Relaxed point defects in ScVO4 (I41/amd)

Each is one defect in a periodic cell, named by the atoms that it adds and removes. Nearby atoms may have rearranged, and its site needn't be the most stable one. Unless it was free, the lattice is the bulk crystal's, which may come from another functional.

Sr in place of one Sc atom (O48Sc11SrV12, charge +1), loosely relaxed in r2SCAN:
72
Lattice="6.781 -6.781 0 3.3905 -3.3905 9.1745 -3.3905 -10.1715 3.0582" pbc="T T T"
V 3.384 -5.039 0.743
Sc -0.034 -1.704 0.782
O 0.238 -3.849 0.914
O 4.061 -10.625 1.818
O 3.283 -6.33 1.861
O 3.306 -3.738 1.856
V -0.027 -4.985 2.123
Sc 3.402 -8.342 2.328
O 5.115 -11.158 2.679
O -1.285 -8.558 2.686
O 5.477 -8.452 2.75
O 1.293 -1.819 2.708
O 1.31 -8.433 2.785
O -1.51 -11.915 3.204
O 1.072 -4.996 3.406
O 1.018 -11.826 3.551
V 6.788 -8.523 3.836
V -0.029 -8.439 3.833
Sc 3.309 -4.992 3.751
Sr 3.266 -11.952 3.937
O 3.37 -9.569 4.096
O 3.511 -14.221 4.199
O 3.392 -7.012 4.248
O 3.424 -16.718 4.389
O 6.836 -7.201 4.913
O -0.12 -7.078 4.875
O 6.707 -9.829 4.952
O -0.064 -9.725 4.975
V 3.383 -8.369 5.275
V 3.395 -15.373 5.426
Sc -0.014 -11.827 5.445
Sc 6.868 -11.85 5.563
O 2.136 -4.982 5.683
O 4.774 -11.892 5.896
O 4.773 -5.035 5.853
O 2.033 -11.807 6.064
O 2.053 -8.496 6.329
O 2.022 -15.241 6.431
O 4.691 -8.497 6.398
O 4.674 -15.282 6.583
Sc -0.011 -8.495 6.825
V 3.404 -5.064 6.849
Sc 6.771 -8.493 6.861
V 3.454 -11.875 6.999
O -0.033 -13.143 7.297
O 6.916 -13.197 7.361
O 6.785 -10.587 7.395
O -0.133 -10.527 7.388
O 3.259 -6.464 7.776
O 3.315 -3.829 8.039
O 3.461 -13.207 8.055
O 3.548 -10.59 8.125
Sc 3.487 -8.49 8.22
V -0.021 -11.876 8.442
Sc 3.431 -15.283 8.464
V 6.793 -11.907 8.483
O 1.396 -8.7 8.697
O 5.528 -8.485 8.744
O 8.137 -8.466 8.923
O 5.568 -15.107 8.962
O 5.465 -18.764 9.547
O 1.326 -11.929 9.483
O 5.533 -12.028 9.643
O 8.092 -11.819 9.56
V 6.954 -15.402 9.847
Sc 3.396 -11.93 9.987
O 3.46 -16.599 10.349
O 3.422 -13.97 10.398
O 3.305 -9.826 10.492
O 6.804 -16.712 10.873
Sc 6.803 -18.758 11.506
V 3.284 -15.293 11.463

Sr in place of one Sc atom (O128Sc31SrV32, charge -1), relaxed in r2SCAN:
192
Lattice="-13.562 0 0 0 -13.562 0 -6.781 -6.781 12.2327" pbc="T T T"
O -8.693 -8.478 0.222
O -4.804 -8.488 0.271
O -11.456 -1.695 0.34
O -8.838 -1.7 0.326
O -4.696 -1.706 0.326
O -2.076 -1.71 0.336
O -11.219 -8.476 0.42
O -2.286 -8.481 0.397
Sc -13.547 -1.711 0.718
V -10.17 -11.866 0.766
V -3.375 -11.875 0.763
Sr -13.535 -8.493 0.765
Sc -6.759 -8.487 0.814
V -10.162 -5.1 0.768
V -3.372 -5.1 0.765
Sc -6.768 -1.705 0.766
O -13.565 -10.808 1.115
O -13.557 -6.181 1.127
O -6.775 -13.198 1.204
O -6.779 -10.579 1.192
O -6.763 -6.396 1.193
O -6.767 -3.777 1.206
O -13.556 -13.333 1.296
O -13.546 -3.66 1.273
O -3.37 -13.193 1.845
O -10.16 -3.775 1.84
O -3.371 -3.781 1.847
O -10.166 -13.183 1.851
O -10.151 -10.565 1.878
O -3.382 -10.574 1.878
O -10.15 -6.394 1.89
O -3.383 -6.398 1.881
V -13.552 -11.984 2.319
V -6.771 -11.885 2.293
Sc -10.167 -8.481 2.333
Sc -3.376 -8.485 2.308
V -6.765 -5.09 2.295
V -13.547 -4.994 2.319
Sc -10.171 -1.7 2.289
Sc -3.368 -1.705 2.291
O -8.074 -8.488 2.712
O -5.459 -8.489 2.73
O -8.082 -1.704 2.719
O -5.455 -1.703 2.719
O -14.884 -1.717 2.77
O -12.216 -1.711 2.767
O -14.918 -8.485 2.906
O -12.183 -8.486 2.914
O -14.869 -11.881 3.417
O -12.232 -11.876 3.41
O -8.077 -11.883 3.395
O -5.455 -11.879 3.379
O -14.864 -5.08 3.415
O -12.228 -5.088 3.414
O -8.077 -5.091 3.387
O -5.456 -5.089 3.39
V -13.549 -15.266 3.826
V -6.769 -15.266 3.809
Sc -10.163 -11.872 3.824
Sc -3.376 -11.867 3.823
V -6.773 -8.485 3.824
Sc -10.159 -5.101 3.824
Sc -3.373 -5.096 3.825
V -13.554 -8.481 3.923
O -10.161 -13.951 4.245
O -3.376 -13.946 4.246
O -10.157 -3.021 4.24
O -3.38 -3.016 4.246
O -10.114 -9.802 4.284
O -3.42 -9.798 4.282
O -10.116 -7.168 4.29
O -3.422 -7.161 4.286
O -13.552 -13.95 4.919
O -6.771 -13.954 4.903
O -6.775 -9.797 4.913
O -6.779 -7.172 4.91
O -13.545 -3.009 4.933
O -6.769 -3.016 4.904
O -13.554 -9.796 5.014
O -13.553 -7.162 5.01
V -10.17 -15.269 5.332
V -3.366 -15.261 5.336
Sc -6.781 -11.878 5.348
Sc -6.771 -5.089 5.346
Sc -13.562 -11.879 5.365
V -10.153 -8.487 5.373
V -3.388 -8.48 5.366
Sc -13.551 -5.079 5.368
O -15.639 -11.864 5.801
O -11.481 -11.872 5.797
O -8.855 -11.877 5.783
O -4.705 -11.867 5.782
O -15.629 -5.088 5.798
O -11.472 -5.097 5.8
O -8.846 -5.094 5.781
O -4.695 -5.088 5.786
O -11.469 -15.268 6.446
O -8.846 -15.267 6.396
O -4.693 -15.259 6.398
O -15.63 -15.26 6.453
O -15.641 -8.476 6.469
O -11.464 -8.485 6.47
O -8.843 -8.486 6.469
O -4.699 -8.477 6.462
Sc -6.771 -15.266 6.846
Sc -13.549 -15.267 6.881
V -16.958 -11.86 6.882
V -10.165 -11.871 6.881
Sc -13.555 -8.484 6.917
Sc -6.77 -8.487 6.881
V -16.947 -5.091 6.882
V -10.154 -5.101 6.881
O -6.769 -17.357 7.294
O -13.548 -17.347 7.316
O -13.556 -13.187 7.312
O -6.778 -13.178 7.295
O -6.778 -10.558 7.299
O -6.768 -6.415 7.298
O -13.56 -10.562 7.366
O -13.552 -6.408 7.368
O -16.946 -17.337 7.966
O -10.16 -17.346 7.963
O -16.956 -13.179 7.963
O -10.169 -13.188 7.965
O -16.95 -10.552 7.981
O -10.17 -10.56 7.977
O -16.941 -6.401 7.981
O -10.162 -6.41 7.982
Sc -16.938 -15.257 8.399
Sc -10.176 -15.267 8.395
V -13.556 -11.888 8.428
V -6.775 -11.869 8.396
Sc -16.94 -8.476 8.415
Sc -10.167 -8.485 8.419
V -13.549 -5.083 8.431
V -6.767 -5.104 8.393
O -5.459 -15.268 8.748
O -14.867 -15.264 8.849
O -12.246 -15.272 8.827
O -8.093 -15.268 8.753
O -14.865 -8.485 8.861
O -12.241 -8.486 8.861
O -8.084 -8.482 8.856
O -5.459 -8.485 8.85
O -14.866 -18.653 9.519
O -12.234 -18.661 9.522
O -8.088 -18.701 9.473
O -5.453 -18.703 9.482
O -14.871 -11.88 9.52
O -12.239 -11.873 9.517
O -8.094 -11.833 9.476
O -5.458 -11.834 9.481
V -6.774 -15.267 9.839
Sc -16.945 -18.654 9.939
Sc -10.155 -18.658 9.939
V -13.549 -15.267 9.938
Sc -16.951 -11.88 9.94
Sc -10.16 -11.882 9.939
V -6.769 -8.485 9.941
V -13.552 -8.486 9.955
O -10.17 -16.588 10.349
O -10.175 -13.952 10.35
O -16.939 -13.948 10.347
O -16.94 -16.585 10.352
O -16.938 -9.8 10.384
O -10.166 -9.799 10.373
O -16.935 -7.178 10.37
O -10.164 -7.178 10.376
O -6.768 -16.635 10.852
O -6.768 -13.901 10.853
O -13.534 -16.602 10.996
O -13.528 -13.933 10.995
O -13.552 -9.8 11.045
O -6.765 -9.796 11.038
O -13.552 -7.173 11.046
O -6.766 -7.181 11.048
Sc -6.775 -18.651 11.437
V -16.829 -15.266 11.443
V -10.259 -15.27 11.445
Sc -6.77 -11.881 11.449
Sc -13.556 -18.647 11.474
Sc -13.55 -11.887 11.473
V -16.932 -8.485 11.47
V -10.164 -8.49 11.469
O -18.253 -18.663 11.89
O -15.636 -18.65 11.911
O -11.481 -18.658 11.925
O -8.862 -18.668 11.872
O -18.244 -11.872 11.886
O -15.625 -11.887 11.919
O -11.474 -11.881 11.918
O -8.857 -11.87 11.88
